Relaxed structures from a DFT study of atomic Cl adsorbed on Rh(111) precovered with 7.9 CO per nm²

They can include metastable forms and reference structures, such as a clean host or a free molecule. Learned potentials proposed many of the starting structures, and made any amorphous part.

A slab (C8ClO8Rh64), relaxed in rev-vdW-DF2 with the first 32 atoms held:
81
Lattice="10.7803 0 0 -5.3901 9.336 0 0 0 22.5" pbc="T T F"
Rh 0 1.556 6
Rh 2.695 1.556 6
Rh 5.39 1.556 6
Rh 8.085 1.556 6
Rh -1.347 3.89 6
Rh 1.347 3.89 6
Rh 4.043 3.89 6
Rh 6.738 3.89 6
Rh -2.695 6.224 6
Rh 0 6.224 6
Rh 2.695 6.224 6
Rh 5.39 6.224 6
Rh -4.043 8.558 6
Rh -1.348 8.558 6
Rh 1.348 8.558 6
Rh 4.043 8.558 6
Rh 1.347 0.778 8.2
Rh 4.043 0.778 8.2
Rh 6.738 0.778 8.2
Rh 9.433 0.778 8.2
Rh 0 3.112 8.2
Rh 2.695 3.112 8.2
Rh 5.39 3.112 8.2
Rh 8.085 3.112 8.2
Rh -1.347 5.446 8.2
Rh 1.347 5.446 8.2
Rh 4.043 5.446 8.2
Rh 6.738 5.446 8.2
Rh -2.695 7.78 8.2
Rh 0 7.78 8.2
Rh 2.695 7.78 8.2
Rh 5.39 7.78 8.2
Rh 2.696 0.004 10.353
Rh 5.387 0.002 10.368
Rh -1.338 2.33 10.391
Rh 1.345 2.347 10.382
Rh 4.021 2.335 10.387
Rh 6.736 2.339 10.36
Rh 0.008 4.669 10.367
Rh 2.684 4.672 10.388
Rh 5.385 4.669 10.356
Rh 8.079 4.67 10.357
Rh -4.047 7.018 10.388
Rh -1.35 7.004 10.365
Rh 1.338 7.005 10.365
Rh 4.031 7.005 10.379
Rh 2.694 9.333 10.378
Rh 5.379 9.332 10.373
Rh 6.739 3.927 12.492
Rh -4.039 8.537 12.531
Rh -1.372 8.543 12.498
Rh -0.026 1.562 12.609
Rh 2.716 1.553 12.581
Rh -1.377 3.907 12.586
Rh -0.019 6.238 12.583
Rh 2.69 6.229 12.641
Rh 5.377 6.212 12.587
Rh 1.326 8.579 12.65
Rh 5.383 1.562 12.692
Rh 8.048 1.565 12.654
Rh 1.313 3.898 12.669
Rh 4.055 3.898 12.677
Rh -2.7 6.223 12.684
Rh 4.059 8.55 12.672
C 9.247 2.46 14.032
C 1.254 7.039 14.03
C 6.68 0.78 14.123
C 4.271 2.467 14.131
C 4.127 5.431 14.075
Cl 1.468 0.632 14.457
C 1.276 3.921 14.518
C -2.661 6.159 14.531
C 4.07 8.545 14.522
O -1.435 2.496 15.209
O 1.192 6.969 15.208
O 6.714 0.762 15.299
O 4.139 2.413 15.297
O 4.174 5.514 15.25
O 1.273 3.922 15.666
O -2.647 6.13 15.681
O 4.073 8.553 15.67

A slab (C8ClO8Rh64), relaxed in rev-vdW-DF2 with the first 32 atoms held:
81
Lattice="10.7803 0 0 -5.3901 9.336 0 0 0 22.5" pbc="T T F"
Rh 0 1.556 6
Rh 2.695 1.556 6
Rh 5.39 1.556 6
Rh 8.085 1.556 6
Rh -1.347 3.89 6
Rh 1.347 3.89 6
Rh 4.043 3.89 6
Rh 6.738 3.89 6
Rh -2.695 6.224 6
Rh 0 6.224 6
Rh 2.695 6.224 6
Rh 5.39 6.224 6
Rh -4.043 8.558 6
Rh -1.348 8.558 6
Rh 1.348 8.558 6
Rh 4.043 8.558 6
Rh 1.347 0.778 8.2
Rh 4.043 0.778 8.2
Rh 6.738 0.778 8.2
Rh 9.433 0.778 8.2
Rh 0 3.112 8.2
Rh 2.695 3.112 8.2
Rh 5.39 3.112 8.2
Rh 8.085 3.112 8.2
Rh -1.347 5.446 8.2
Rh 1.347 5.446 8.2
Rh 4.043 5.446 8.2
Rh 6.738 5.446 8.2
Rh -2.695 7.78 8.2
Rh 0 7.78 8.2
Rh 2.695 7.78 8.2
Rh 5.39 7.78 8.2
Rh 2.699 0.003 10.353
Rh 5.388 0.002 10.366
Rh 8.079 0.003 10.384
Rh -1.342 2.329 10.393
Rh 1.346 2.347 10.374
Rh 4.022 2.335 10.384
Rh 6.736 2.336 10.365
Rh 0.002 4.673 10.369
Rh 2.679 4.672 10.39
Rh 5.387 4.668 10.359
Rh 8.082 4.672 10.362
Rh -4.048 7.015 10.385
Rh -1.351 7.003 10.365
Rh 1.337 7.005 10.365
Rh 4.029 7.008 10.38
Rh 5.38 9.331 10.369
Rh -0.002 1.546 12.543
Rh 6.737 3.928 12.501
Rh -4.043 8.535 12.529
Rh -1.372 8.542 12.496
Rh 2.718 1.561 12.595
Rh -1.375 3.887 12.6
Rh -0.024 6.236 12.58
Rh 2.687 6.23 12.64
Rh 5.375 6.213 12.587
Rh 1.328 8.583 12.647
Rh 5.38 1.563 12.685
Rh 8.058 1.578 12.714
Rh 1.298 3.893 12.668
Rh 4.053 3.904 12.662
Rh -2.703 6.231 12.688
Rh 4.056 8.565 12.67
C 1.27 7.022 14.024
C 6.614 0.737 14.133
C 4.197 2.436 14.102
C 4.096 5.436 14.069
C 8.766 2.794 14.162
Cl 1.377 0.677 14.438
C 1.143 3.902 14.512
C -2.693 6.234 14.535
C 4.027 8.605 14.52
O 4.154 5.515 15.245
O 1.192 6.954 15.202
O 6.624 0.712 15.309
O 4.072 2.395 15.272
O 8.818 2.854 15.333
O 1.067 3.893 15.658
O -2.695 6.243 15.685
O 4.004 8.628 15.668

A slab (C8ClO8Rh64), relaxed in rev-vdW-DF2 with the first 32 atoms held:
81
Lattice="10.7803 0 0 -5.3901 9.336 0 0 0 22.5" pbc="T T F"
Rh 0 1.556 6
Rh 2.695 1.556 6
Rh 5.39 1.556 6
Rh 8.085 1.556 6
Rh -1.347 3.89 6
Rh 1.347 3.89 6
Rh 4.043 3.89 6
Rh 6.738 3.89 6
Rh -2.695 6.224 6
Rh 0 6.224 6
Rh 2.695 6.224 6
Rh 5.39 6.224 6
Rh -4.043 8.558 6
Rh -1.348 8.558 6
Rh 1.348 8.558 6
Rh 4.043 8.558 6
Rh 1.347 0.778 8.2
Rh 4.043 0.778 8.2
Rh 6.738 0.778 8.2
Rh 9.433 0.778 8.2
Rh 0 3.112 8.2
Rh 2.695 3.112 8.2
Rh 5.39 3.112 8.2
Rh 8.085 3.112 8.2
Rh -1.347 5.446 8.2
Rh 1.347 5.446 8.2
Rh 4.043 5.446 8.2
Rh 6.738 5.446 8.2
Rh -2.695 7.78 8.2
Rh 0 7.78 8.2
Rh 2.695 7.78 8.2
Rh 5.39 7.78 8.2
Rh -0.012 4.662 10.345
Rh 1.346 7.009 10.345
Rh 2.693 0.004 10.359
Rh 5.398 -0.001 10.388
Rh 8.077 0.02 10.363
Rh -1.35 2.339 10.362
Rh 1.346 2.334 10.362
Rh 4.04 2.348 10.39
Rh 6.725 2.341 10.375
Rh -2.693 4.665 10.368
Rh 2.704 4.671 10.38
Rh 5.402 4.659 10.375
Rh -4.038 7.004 10.371
Rh -1.359 7.01 10.369
Rh 4.049 7.003 10.375
Rh 5.378 9.333 10.398
Rh -1.325 3.911 12.499
Rh 2.635 6.204 12.549
Rh 1.341 8.546 12.518
Rh 5.394 1.56 12.589
Rh 1.334 3.909 12.566
Rh -0.008 6.213 12.572
Rh 5.388 6.243 12.606
Rh -4.064 8.559 12.574
Rh -0.018 1.593 12.697
Rh 2.691 1.553 12.666
Rh 8.092 1.569 12.691
Rh 4.028 3.943 12.66
Rh 6.747 3.899 12.688
Rh -2.683 6.203 12.71
Rh -1.361 8.573 12.661
Rh 4.045 8.558 12.669
C 5.579 7.743 14.033
C 3.759 0.616 14.149
C 6.672 2.217 14.081
C 1.338 2.377 14.054
C -1.284 6.988 14.052
C 9.424 1.296 14.198
C 7.264 5.125 14.213
C 4.035 4.198 14.498
Cl 2.36 7.641 14.462
O 1.37 2.556 15.22
O -1.115 6.94 15.218
O 5.573 7.747 15.213
O 3.843 0.673 15.315
O 6.582 2.191 15.255
O 9.427 1.207 15.365
O 7.219 5.138 15.381
O 4.036 4.349 15.636

A slab (C8ClO8Rh64), relaxed in rev-vdW-DF2 with the first 32 atoms held:
81
Lattice="10.7803 0 0 -5.3901 9.336 0 0 0 22.5" pbc="T T F"
Rh 0 1.556 6
Rh 2.695 1.556 6
Rh 5.39 1.556 6
Rh 8.085 1.556 6
Rh -1.347 3.89 6
Rh 1.347 3.89 6
Rh 4.043 3.89 6
Rh 6.738 3.89 6
Rh -2.695 6.224 6
Rh 0 6.224 6
Rh 2.695 6.224 6
Rh 5.39 6.224 6
Rh -4.043 8.558 6
Rh -1.348 8.558 6
Rh 1.348 8.558 6
Rh 4.043 8.558 6
Rh 1.347 0.778 8.2
Rh 4.043 0.778 8.2
Rh 6.738 0.778 8.2
Rh 9.433 0.778 8.2
Rh 0 3.112 8.2
Rh 2.695 3.112 8.2
Rh 5.39 3.112 8.2
Rh 8.085 3.112 8.2
Rh -1.347 5.446 8.2
Rh 1.347 5.446 8.2
Rh 4.043 5.446 8.2
Rh 6.738 5.446 8.2
Rh -2.695 7.78 8.2
Rh 0 7.78 8.2
Rh 2.695 7.78 8.2
Rh 5.39 7.78 8.2
Rh -0.005 4.681 10.348
Rh 2.692 -0.001 10.358
Rh 5.394 0 10.364
Rh -1.339 2.327 10.391
Rh 4.024 2.327 10.387
Rh 6.728 2.338 10.375
Rh 1.354 2.353 10.377
Rh -2.697 4.675 10.369
Rh 2.691 4.672 10.38
Rh 5.385 4.67 10.363
Rh -1.351 7.004 10.369
Rh 1.34 7.006 10.353
Rh 4.035 6.998 10.381
Rh 6.728 7.016 10.391
Rh 2.684 9.332 10.357
Rh 5.378 9.327 10.369
Rh -0.001 1.558 12.542
Rh -4.064 8.572 12.529
Rh 2.709 1.567 12.599
Rh 8.091 1.573 12.607
Rh -1.348 3.873 12.591
Rh 6.778 3.889 12.581
Rh 0 6.223 12.573
Rh 2.693 6.234 12.565
Rh -1.347 8.541 12.577
Rh 1.355 8.577 12.579
Rh 5.381 1.549 12.717
Rh 1.294 3.924 12.663
Rh 4.05 3.896 12.654
Rh -2.711 6.241 12.708
Rh 5.393 6.206 12.712
Rh 4.017 8.578 12.668
C 8.134 3.113 14.013
C -1.267 7.032 14.011
C 4.199 2.47 14.114
C 3.952 5.433 14.068
C 6.19 0.382 14.155
C 6.741 6.193 14.223
Cl 1.319 0.726 14.431
C 0.977 4.093 14.483
C 3.866 8.631 14.512
O 8.109 3.128 15.195
O 3.803 5.499 15.236
O -1.14 7.094 15.185
O 6.25 0.297 15.321
O 4.057 2.433 15.281
O 6.733 6.204 15.392
O 0.805 4.168 15.618
O 3.798 8.663 15.659

A slab (C8ClO8Rh64), relaxed in rev-vdW-DF2 with the first 32 atoms held:
81
Lattice="10.7803 0 0 -5.3901 9.336 0 0 0 22.5" pbc="T T F"
Rh 0 1.556 6
Rh 2.695 1.556 6
Rh 5.39 1.556 6
Rh 8.085 1.556 6
Rh -1.347 3.89 6
Rh 1.347 3.89 6
Rh 4.043 3.89 6
Rh 6.738 3.89 6
Rh -2.695 6.224 6
Rh 0 6.224 6
Rh 2.695 6.224 6
Rh 5.39 6.224 6
Rh -4.043 8.558 6
Rh -1.348 8.558 6
Rh 1.348 8.558 6
Rh 4.043 8.558 6
Rh 1.347 0.778 8.2
Rh 4.043 0.778 8.2
Rh 6.738 0.778 8.2
Rh 9.433 0.778 8.2
Rh 0 3.112 8.2
Rh 2.695 3.112 8.2
Rh 5.39 3.112 8.2
Rh 8.085 3.112 8.2
Rh -1.347 5.446 8.2
Rh 1.347 5.446 8.2
Rh 4.043 5.446 8.2
Rh 6.738 5.446 8.2
Rh -2.695 7.78 8.2
Rh 0 7.78 8.2
Rh 2.695 7.78 8.2
Rh 5.39 7.78 8.2
Rh 10.777 0 10.346
Rh -1.34 2.329 10.383
Rh 1.347 2.346 10.366
Rh 4.026 2.326 10.392
Rh 6.726 2.336 10.358
Rh 0.004 4.683 10.357
Rh 2.684 4.668 10.387
Rh 5.379 4.67 10.361
Rh 8.082 4.668 10.361
Rh -4.049 7.012 10.384
Rh -1.343 7.01 10.369
Rh 1.347 7.007 10.368
Rh 4.035 6.999 10.371
Rh -2.689 9.333 10.377
Rh -0.001 9.328 10.382
Rh 2.691 9.327 10.363
Rh 0.001 1.556 12.519
Rh -4.082 8.545 12.548
Rh 2.697 1.571 12.631
Rh 5.368 1.566 12.582
Rh 8.068 1.569 12.647
Rh -1.365 3.899 12.595
Rh 4.05 3.905 12.646
Rh 6.762 3.866 12.576
Rh -2.717 6.232 12.592
Rh -0.035 6.211 12.573
Rh 2.704 6.209 12.644
Rh 4.037 8.589 12.567
Rh 1.283 3.889 12.664
Rh 5.383 6.21 12.702
Rh -1.343 8.541 12.656
Rh 1.352 8.567 12.684
C 8.199 0.095 14.048
C 4.163 2.396 14.032
C 8.072 3.148 14.039
C 1.317 6.93 14.017
C 3.999 5.494 14.121
C 6.8 6.366 14.149
Cl 1.142 0.681 14.444
C 1.008 3.863 14.496
C -1.361 8.482 14.508
O 8.306 0.021 15.221
O 4.159 2.309 15.21
O 8.083 3.248 15.215
O 1.2 6.883 15.192
O 3.965 5.459 15.296
O 6.878 6.433 15.316
O 0.861 3.834 15.635
O -1.387 8.455 15.655
